Relaxed structures from a DFT study of NiCl adsorbed on Al/Ni-terminated NiAl(110) precovered with 7.5 AlCl per nm²

They can include metastable forms and reference structures, such as a clean host or a free molecule. Learned potentials proposed many of the starting structures, and made any amorphous part.

A slab (Al39Cl8Ni33), relaxed in rev-vdW-DF2 with the first 32 atoms held:
80
Lattice="9.9787 0 0 -3.3262 9.408 0 0 0 25" pbc="T T F"
Ni 0 0 6
Al 2.495 0 6
Ni 4.989 0 6
Al 7.484 0 6
Al -0.832 2.352 6
Ni 1.663 2.352 6
Al 4.158 2.352 6
Ni 6.652 2.352 6
Ni -1.663 4.704 6
Al 0.832 4.704 6
Ni 3.326 4.704 6
Al 5.821 4.704 6
Al -2.495 7.056 6
Ni 0 7.056 6
Al 2.495 7.056 6
Ni 4.989 7.056 6
Al 0.832 1.176 8.037
Ni 3.326 1.176 8.037
Al 5.821 1.176 8.037
Ni 8.316 1.176 8.037
Ni 0 3.528 8.037
Al 2.495 3.528 8.037
Ni 4.989 3.528 8.037
Al 7.484 3.528 8.037
Al -0.832 5.88 8.037
Ni 1.663 5.88 8.037
Al 4.158 5.88 8.037
Ni 6.653 5.88 8.037
Ni -1.663 8.232 8.037
Al 0.832 8.232 8.037
Ni 3.326 8.232 8.037
Al 5.821 8.232 8.037
Ni 9.965 0.017 10.043
Ni -1.651 4.68 10.048
Al 5.849 4.73 10
Al -2.49 7.045 10.012
Ni 0.027 7.052 10.04
Ni 5.002 7.098 10.017
Al 2.491 0 10.09
Al 7.461 0.02 10.086
Ni 1.64 2.347 10.141
Al 4.122 2.306 10.116
Ni 6.64 2.34 10.081
Al 9.143 2.347 10.107
Al 0.845 4.683 10.072
Ni 3.308 4.67 10.077
Al 2.505 7.074 10.056
Ni 1.668 9.398 10.118
Ni 5.101 3.629 11.93
Al 4.201 5.947 11.946
Al -0.818 5.859 12.008
Ni -1.726 8.121 12.02
Al 5.81 8.233 12.034
Al 0.782 1.111 12.142
Al 7.489 3.555 12.09
Ni 1.694 5.916 12.084
Ni 6.688 5.926 12.117
Ni 3.194 0.953 12.228
Ni 8.284 1.112 12.229
Al 5.73 1.253 12.177
Al 2.567 3.483 12.194
Ni 0.039 3.591 12.236
Al 0.805 8.168 12.162
Ni 3.296 8.279 12.204
Ni 4.057 2.611 13.883
Al 5.288 4.722 13.998
Al 9.06 2.418 14.072
Al 0.791 4.88 14.142
Al 2.949 6.478 14.142
Al 7.499 6.923 14.153
Al 4.202 9.272 14.21
Cl 3.047 0.848 14.643
Cl -0.48 6.631 15.331
Al 3.153 4.119 15.437
Cl 6.299 8.466 15.393
Cl 7.398 1.675 15.631
Cl 6.699 5.171 15.701
Cl 2.925 8.051 15.798
Cl 0.215 3.234 15.881
Cl 3.233 4.157 17.559

A slab (Al39Cl8Ni33), relaxed in rev-vdW-DF2 with the first 32 atoms held:
80
Lattice="9.9787 0 0 -3.3262 9.408 0 0 0 25" pbc="T T F"
Ni 0 0 6
Al 2.495 0 6
Ni 4.989 0 6
Al 7.484 0 6
Al -0.832 2.352 6
Ni 1.663 2.352 6
Al 4.158 2.352 6
Ni 6.652 2.352 6
Ni -1.663 4.704 6
Al 0.832 4.704 6
Ni 3.326 4.704 6
Al 5.821 4.704 6
Al -2.495 7.056 6
Ni 0 7.056 6
Al 2.495 7.056 6
Ni 4.989 7.056 6
Al 0.832 1.176 8.037
Ni 3.326 1.176 8.037
Al 5.821 1.176 8.037
Ni 8.316 1.176 8.037
Ni 0 3.528 8.037
Al 2.495 3.528 8.037
Ni 4.989 3.528 8.037
Al 7.484 3.528 8.037
Al -0.832 5.88 8.037
Ni 1.663 5.88 8.037
Al 4.158 5.88 8.037
Ni 6.653 5.88 8.037
Ni -1.663 8.232 8.037
Al 0.832 8.232 8.037
Ni 3.326 8.232 8.037
Al 5.821 8.232 8.037
Ni 6.645 2.304 10.017
Ni -1.561 4.747 10.039
Al 5.87 4.754 9.987
Ni -0.045 7.087 9.987
Ni 4.977 7.096 10.039
Al 2.463 0.021 10.076
Ni 9.927 0.005 10.058
Al 4.123 2.296 10.076
Al -0.824 2.363 10.068
Ni 1.634 2.363 10.107
Al 0.886 4.733 10.149
Ni 3.346 4.695 10.106
Al 2.473 7.029 10.146
Al 7.45 7.051 10.052
Ni 1.636 9.363 10.1
Al 4.107 9.397 10.104
Ni 5.095 3.611 11.85
Al 7.512 3.569 11.907
Ni -1.734 8.188 12.021
Al 0.746 1.132 12.125
Al 5.702 1.256 12.134
Ni 8.191 1.264 12.148
Al 2.578 3.438 12.121
Al -0.785 5.909 12.059
Al 4.237 5.954 12.071
Al 0.772 8.138 12.085
Al 5.76 8.272 12.09
Ni 3.187 0.98 12.221
Ni 6.649 5.859 12.215
Ni 0.042 3.558 12.267
Ni 3.221 8.244 12.32
Ni 1.925 5.761 12.614
Ni 4.149 2.628 13.843
Al 5.861 4.356 13.968
Al -2.522 7.157 13.978
Al 7.542 0.109 14.086
Al 8.938 2.514 14.072
Al 0.493 4.876 14.253
Al 2.305 7.406 14.388
Cl 2.841 1.052 14.581
Al 3.214 4.601 14.603
Cl 9.234 0.871 15.623
Cl 7.382 3.61 15.553
Cl 0.363 6.926 15.58
Cl 5.978 0.079 15.723
Cl 3.701 6.402 15.977
Cl 1.497 3.87 16.078
Cl 7.111 7.17 16.079

A slab (Al39Cl7Ni32), relaxed in rev-vdW-DF2 with the first 32 atoms held:
78
Lattice="9.9787 0 0 -3.3262 9.408 0 0 0 25" pbc="T T F"
Ni 0 0 6
Al 2.495 0 6
Ni 4.989 0 6
Al 7.484 0 6
Al -0.832 2.352 6
Ni 1.663 2.352 6
Al 4.158 2.352 6
Ni 6.652 2.352 6
Ni -1.663 4.704 6
Al 0.832 4.704 6
Ni 3.326 4.704 6
Al 5.821 4.704 6
Al -2.495 7.056 6
Ni 0 7.056 6
Al 2.495 7.056 6
Ni 4.989 7.056 6
Al 0.832 1.176 8.037
Ni 3.326 1.176 8.037
Al 5.821 1.176 8.037
Ni 8.316 1.176 8.037
Ni 0 3.528 8.037
Al 2.495 3.528 8.037
Ni 4.989 3.528 8.037
Al 7.484 3.528 8.037
Al -0.832 5.88 8.037
Ni 1.663 5.88 8.037
Al 4.158 5.88 8.037
Ni 6.653 5.88 8.037
Ni -1.663 8.232 8.037
Al 0.832 8.232 8.037
Ni 3.326 8.232 8.037
Al 5.821 8.232 8.037
Ni 0.016 0.033 10.05
Al 2.501 0.005 10.017
Al 7.477 7.039 10.02
Ni 0.032 7.091 10.048
Ni 5.003 -0.001 10.072
Ni 6.658 2.338 10.062
Al -0.82 2.353 10.089
Ni 1.673 2.367 10.055
Al 4.172 2.369 10.062
Al 0.834 4.717 10.083
Ni 3.314 4.708 10.098
Al 5.806 4.681 10.105
Ni 8.287 4.663 10.072
Ni 4.97 6.998 10.063
Al 2.496 7.063 10.142
Al 4.161 9.391 10.083
Ni 3.308 1.153 11.983
Al -0.851 5.913 11.959
Ni -1.647 8.227 11.996
Al 5.856 8.214 11.959
Al 5.872 1.149 12.085
Al 2.437 3.525 12.11
Al 7.445 3.515 12.098
Al 4.151 5.86 12.117
Al 0.905 1.147 12.165
Ni 8.446 1.114 12.171
Ni -0.07 3.596 12.185
Ni 6.682 5.946 12.19
Al 0.802 8.274 12.174
Ni 4.917 3.413 12.283
Ni 1.613 5.882 12.319
Ni 3.38 8.274 12.34
Al 4.007 2.07 13.979
Al 5.82 4.695 14.003
Al -2.387 7.193 13.99
Al 9.103 2.404 14.059
Al 0.535 4.89 14.131
Al 2.538 7.049 14.129
Al 4.495 9.286 14.13
Cl -0.923 6.268 15.507
Cl 6.241 8.29 15.498
Cl 7.605 1.539 15.71
Cl 0.576 3.252 15.764
Cl 3.867 1.465 15.996
Cl 5.773 4.713 16.127
Cl 2.62 7.109 16.264
